Relaxed crystal structures

Li2ZrO3 (C2/c), relaxed in r2SCAN0:
{"group": "C2/c", "cell": {"a": 5.342, "b": 8.983, "c": 5.373, "beta": 112.09}, "sites": [["Li", "4e", 0, 0.2413, 0.25], ["Li", "4e", 0, 0.9252, 0.25], ["Zr", "4e", 0, 0.5915, 0.25], ["O", "4c", 0.25, 0.25, 0], ["O", "8f", 0.2303, 0.4245, 0.5129]]}

Li2SiO3 (Cmc21), relaxed in r2SCAN0:
{"group": "Cmc2_1", "cell": {"a": 9.307, "b": 5.333, "c": 4.632}, "sites": [["Li", "8b", 0.1745, 0.3441, 0], ["Si", "4a", 0, 0.1718, 0.4963], ["O", "8b", 0.145, 0.3097, 0.4129], ["O", "4a", 0, 0.1153, 0.8506]]}

Na2SiO3 (Cmc21), relaxed in r2SCAN0:
{"group": "Cmc2_1", "cell": {"a": 10.465, "b": 6.03, "c": 4.763}, "sites": [["Na", "8b", 0.1658, 0.3388, 0], ["Si", "4a", 0, 0.1579, 0.5395], ["O", "8b", 0.1296, 0.2881, 0.4823], ["O", "4a", 0, 0.0862, 0.8783]]}

MgBe2O3 (Cmc21), relaxed in r2SCAN0:
{"group": "Cmc2_1", "cell": {"a": 8.706, "b": 4.958, "c": 4.457}, "sites": [["Be", "8b", 0.175, 0.3378, 0], ["Mg", "4a", 0, 0.1873, 0.4747], ["O", "8b", 0.1929, 0.3587, 0.3636], ["O", "4a", 0, 0.211, 0.9299]]}

CaBe2O3 (Cmc21), relaxed in r2SCAN0:
{"group": "Cmc2_1", "cell": {"a": 8.936, "b": 5.13, "c": 4.671}, "sites": [["Be", "8b", 0.1825, 0.3442, 0], ["Ca", "4a", 0, 0.21, 0.4834], ["O", "8b", 0.2242, 0.3813, 0.3393], ["O", "4a", 0, 0.2735, 0.9803]]}

Li2SiO3 (Cc), relaxed in r2SCAN0:
{"group": "Cc", "cell": {"a": 5.164, "b": 9.319, "c": 4.956, "beta": 105.05}, "sites": [["Li", "4a", 0.985, 0.2401, 0.19], ["Li", "4a", 0.9683, 0.9125, 0.1938], ["Si", "4a", -0.0044, 0.5845, 0.2161], ["O", "4a", 0.3133, 0.582, 0.3004], ["O", "4a", 0.8837, 0.4451, 0.3716], ["O", "4a", 0.8636, 0.7259, 0.2981]]}

Li2GeO3 (Cmc21), relaxed in r2SCAN0:
{"group": "Cmc2_1", "cell": {"a": 9.534, "b": 5.416, "c": 4.814}, "sites": [["Li", "8b", 0.1762, 0.3423, 0], ["Ge", "4a", 0, 0.1791, 0.4913], ["O", "8b", 0.1527, 0.3185, 0.3978], ["O", "4a", 0, 0.1324, 0.8605]]}

Li2GeO3 (C2/m), relaxed in r2SCAN0:
{"group": "C2/m", "cell": {"a": 4.901, "b": 8.472, "c": 5, "beta": 109.37}, "sites": [["Ge", "4g", 0, 0.1673, 0], ["Li", "2b", 0, 0.5, 0], ["Li", "2c", 0, 0, 0.5], ["Li", "4h", 0, 0.6601, 0.5], ["O", "4i", 0.2134, 0, 0.2234], ["O", "8j", 0.2556, 0.3196, 0.221]]}

Li2SiO3 (C2/m), relaxed in r2SCAN0:
{"group": "C2/m", "cell": {"a": 4.686, "b": 8.104, "c": 4.891, "beta": 108.99}, "sites": [["Si", "4g", 0, 0.1675, 0], ["Li", "2b", 0, 0.5, 0], ["Li", "2c", 0, 0, 0.5], ["Li", "4h", 0, 0.6591, 0.5], ["O", "4i", 0.2046, 0, 0.2138], ["O", "8j", 0.2559, 0.3164, 0.2121]]}

Li2HfO3 (C2/c), relaxed in r2SCAN0:
{"group": "C2/c", "cell": {"a": 5.338, "b": 8.929, "c": 5.343, "beta": 112.32}, "sites": [["Li", "4e", 0, 0.2407, 0.25], ["Li", "4e", 0, 0.9251, 0.25], ["Hf", "4e", 0, 0.5914, 0.25], ["O", "4c", 0.25, 0.25, 0], ["O", "8f", 0.2295, 0.4245, 0.5136]]}
